Relaxed point defects in Ag2GaAlO4 (P-3m1)

Each is one defect in a periodic cell, named by the atoms that it adds and removes. Nearby atoms may have rearranged, and its site needn't be the most stable one. Unless it was free, the lattice is the bulk crystal's, which may come from another functional.

N in place of one O atom (Ag46Al23Ga23NO91, charge -1), relaxed in r2SCAN:
184
Lattice="10.2589 -7.6153 0 0 -5.0768 12.3489 -8.7933 -10.1537 0" pbc="T T T"
Ga 1.466 -17.729 0.076
Ga 0.036 -15.25 0.075
Ga 2.897 -15.251 0.077
O -2.937 -13.536 1.022
O -0.013 -13.487 1.029
O 2.948 -13.487 1.028
O -7.291 -11.038 1.029
O -4.387 -11.006 1.015
O -1.468 -10.99 1.021
O 1.467 -10.985 1.017
O 4.4 -10.991 1.018
O 7.323 -11.009 1.021
O -5.81 -8.475 1.027
O -2.921 -8.459 1.019
O 0 -8.456 1.023
O 2.928 -8.458 1.02
O 5.851 -8.465 1.015
O 8.757 -8.498 1.03
O -4.39 -5.92 1.022
O -1.465 -5.923 1.023
O 1.464 -5.924 1.021
O 4.385 -5.924 1.016
O 7.276 -5.934 1.027
O 0.001 -3.394 1.027
O 2.935 -3.395 1.019
N 1.466 -16.077 1.086
Ag -1.463 -16.082 3.124
Ag 1.465 -16.078 3.123
Ag -5.865 -13.537 3.12
Ag -2.93 -13.541 3.12
Ag 0.004 -13.541 3.125
Ag 2.926 -13.541 3.124
Ag 5.86 -13.542 3.119
Ag -7.327 -10.996 3.128
Ag -4.399 -11.001 3.117
Ag -1.465 -11.003 3.119
Ag 1.466 -11.002 3.117
Ag 4.397 -11.004 3.118
Ag 7.329 -10.999 3.122
Ag -5.866 -8.467 3.124
Ag -2.934 -8.462 3.119
Ag -0.002 -8.461 3.123
Ag 2.931 -8.462 3.119
Ag 5.862 -8.462 3.117
Ag 8.791 -8.458 3.128
Ag -1.467 -5.922 3.124
Ag 1.465 -5.922 3.122
Ag 4.398 -5.923 3.116
Ag -0.001 -3.381 3.127
O -0.002 -18.617 5.242
O -1.467 -16.078 5.237
O 1.465 -16.076 5.243
O 4.398 -16.077 5.237
O -5.863 -13.537 5.232
O -2.931 -13.537 5.23
O 0 -13.536 5.237
O 2.931 -13.537 5.236
O 5.863 -13.539 5.229
O -7.327 -11.001 5.241
O -4.397 -11 5.231
O -1.465 -10.999 5.229
O 1.465 -10.999 5.229
O 4.396 -11 5.228
O 7.329 -11 5.233
O -2.929 -8.462 5.229
O 0 -8.46 5.231
O 2.929 -8.462 5.228
O 5.862 -8.463 5.23
O -1.464 -5.924 5.233
O 1.464 -5.923 5.232
O 4.396 -5.923 5.227
O 0 -3.385 5.238
Al -1.466 -17.77 6.175
Al 1.465 -17.767 6.175
Al -2.931 -15.231 6.169
Al 0.001 -15.232 6.172
Al 2.928 -15.232 6.171
Al -7.328 -12.69 6.178
Al -4.398 -12.691 6.171
Al -1.464 -12.692 6.17
Al 1.465 -12.692 6.171
Al 4.396 -12.693 6.168
Al 7.328 -12.692 6.171
Al -5.863 -10.155 6.175
Al -2.931 -10.154 6.168
Al 0 -10.153 6.169
Al 2.93 -10.154 6.167
Al 5.863 -10.154 6.171
Al 8.793 -10.152 6.179
Al -4.398 -7.616 6.169
Al -1.465 -7.615 6.173
Al 1.465 -7.614 6.172
Al 4.396 -7.615 6.167
Al 0 -5.077 6.177
Al 2.931 -5.076 6.17
O 1.465 -19.462 7.119
O -2.936 -16.923 7.111
O -0.004 -16.922 7.117
O 2.933 -16.922 7.116
O -4.396 -14.385 7.108
O -1.467 -14.383 7.113
O 1.465 -14.38 7.116
O 4.398 -14.383 7.111
O -5.858 -11.846 7.12
O -2.93 -11.845 7.109
O 0 -11.842 7.112
O 2.931 -11.843 7.11
O 5.86 -11.847 7.108
O 8.792 -11.848 7.115
O -4.393 -9.308 7.111
O -1.465 -9.308 7.11
O 1.465 -9.307 7.109
O 4.394 -9.308 7.107
O 7.322 -9.309 7.121
O -2.932 -6.77 7.109
O 0 -6.771 7.119
O 2.931 -6.77 7.107
O 1.467 -4.232 7.114
Ag 1.466 -19.455 9.228
Ag -2.927 -16.925 9.218
Ag 0 -16.92 9.22
Ag 2.931 -16.919 9.219
Ag -7.321 -14.387 9.226
Ag -4.392 -14.385 9.215
Ag -1.466 -14.382 9.218
Ag 1.464 -14.38 9.22
Ag 4.396 -14.383 9.217
Ag 7.327 -14.385 9.217
Ag -5.87 -11.85 9.238
Ag -2.934 -11.843 9.216
Ag -0.003 -11.841 9.219
Ag 2.929 -11.843 9.215
Ag 5.861 -11.846 9.214
Ag 8.789 -11.849 9.226
Ag -4.397 -9.309 9.217
Ag -1.465 -9.303 9.219
Ag 1.465 -9.303 9.217
Ag 4.4 -9.307 9.214
Ag 7.338 -9.312 9.239
Ag 0 -6.757 9.24
Ag 2.934 -6.77 9.215
O -1.448 -19.469 11.341
O 1.467 -19.432 11.308
O -5.85 -16.937 11.31
O -2.925 -16.926 11.314
O -0.002 -16.905 11.313
O 2.935 -16.907 11.311
O 5.861 -16.926 11.312
O -7.302 -14.4 11.307
O -4.379 -14.389 11.309
O -1.462 -14.379 11.315
O 1.464 -14.376 11.316
O 4.393 -14.382 11.313
O 7.317 -14.397 11.312
O -5.877 -11.855 11.34
O 8.769 -11.861 11.307
O -2.93 -11.843 11.314
O -0.003 -11.842 11.318
O 2.924 -11.845 11.313
O 5.846 -11.849 11.308
O -1.466 -9.308 11.317
O 1.463 -9.309 11.315
O 4.398 -9.311 11.31
O 0 -6.754 11.343
Ga -4.393 -17.772 12.343
Ga -1.461 -17.771 12.343
Ga 1.467 -17.77 12.337
Ga 4.394 -17.772 12.339
Ga -5.862 -15.232 12.335
Ga -2.929 -15.231 12.343
Ga 0 -15.228 12.345
Ga 2.932 -15.229 12.342
Ga 5.861 -15.232 12.343
Ga -4.401 -12.693 12.339
Ga -1.468 -12.691 12.344
Ga 1.464 -12.691 12.343
Ga 4.395 -12.69 12.339
Ga 7.328 -12.69 12.336
Ga -2.934 -10.153 12.345
Ga -0.001 -10.151 12.347
Ga 2.931 -10.153 12.339
Ga 5.866 -10.154 12.337
Ga -1.465 -7.611 12.346
Ga 1.465 -7.612 12.344

One Ga vacancy (Ag24Al12Ga11O48, net moment 3 μB), relaxed in r2SCAN:
95
Lattice="-8.7933 -5.0768 0 8.7933 -5.0768 0 0 0 12.3489" pbc="T T T"
Ga -1.423 -7.688 0.001
Ga 1.423 -7.688 0.001
Ga -5.946 -5.077 0
Ga -2.931 -5.077 0
Ga 0 -5.077 0
Ga 2.931 -5.077 0
Ga 5.946 -5.077 0
Ga -4.397 -2.538 0
Ga 4.397 -2.538 0
O -4.387 -5.92 1.019
O -1.473 -5.916 1.02
O 1.473 -5.916 1.02
O 4.387 -5.92 1.019
O -5.855 -3.38 1.039
O -2.933 -3.394 1.019
O 0 -3.393 1.038
O 2.933 -3.394 1.019
O 5.855 -3.38 1.039
O 0 -8.322 1.1
O -1.586 -0.916 1.098
O 1.586 -0.916 1.098
Ag 0 -8.436 3.115
Ag -4.397 -5.925 3.104
Ag -1.464 -5.922 3.104
Ag 1.464 -5.922 3.104
Ag 4.397 -5.925 3.104
Ag -5.868 -3.388 3.118
Ag -2.933 -3.383 3.104
Ag 0 -3.378 3.117
Ag 2.933 -3.383 3.104
Ag 5.868 -3.388 3.118
Ag -1.487 -0.858 3.113
Ag 1.487 -0.858 3.113
O 0 -8.467 5.226
O -4.397 -5.923 5.226
O -1.466 -5.923 5.226
O 1.466 -5.923 5.226
O 4.397 -5.923 5.226
O -5.864 -3.385 5.232
O -2.931 -3.385 5.226
O 0 -3.383 5.231
O 2.931 -3.385 5.226
O 5.864 -3.385 5.232
O -1.461 -0.843 5.224
O 1.461 -0.843 5.224
Al -1.465 -7.616 6.175
Al 1.465 -7.616 6.175
Al -5.863 -5.077 6.174
Al -2.931 -5.077 6.174
Al 0 -5.077 6.174
Al 2.931 -5.077 6.174
Al 5.863 -5.077 6.174
Al -4.397 -2.538 6.174
Al -1.465 -2.537 6.174
Al 1.465 -2.537 6.174
Al 4.397 -2.538 6.174
Al 0 0 6.174
O -2.931 -6.769 7.123
O 0 -6.771 7.118
O 2.931 -6.769 7.123
O -7.332 -4.234 7.124
O -4.397 -4.231 7.123
O -1.466 -4.23 7.123
O 1.466 -4.23 7.123
O 4.397 -4.231 7.123
O 7.332 -4.234 7.124
O -2.929 -1.691 7.117
O 0 -1.687 7.123
O 2.929 -1.691 7.117
Ag -2.933 -6.771 9.245
Ag 0 -6.776 9.232
Ag 2.933 -6.771 9.245
Ag -7.306 -4.219 9.236
Ag -4.397 -4.228 9.245
Ag -1.464 -4.232 9.245
Ag 1.464 -4.232 9.245
Ag 4.397 -4.228 9.245
Ag 7.306 -4.219 9.236
Ag -2.926 -1.689 9.231
Ag 0 -1.718 9.234
Ag 2.926 -1.689 9.231
O 0 -1.832 11.249
O -2.933 -6.759 11.33
O 0 -6.761 11.311
O 2.933 -6.759 11.33
O -7.207 -4.161 11.251
O -4.387 -4.234 11.33
O -1.473 -4.238 11.329
O 1.473 -4.238 11.329
O 4.387 -4.234 11.33
O 7.207 -4.161 11.251
O -2.939 -1.697 11.31
O 2.939 -1.697 11.31
Ga -1.423 -2.465 12.348
Ga 1.423 -2.465 12.348
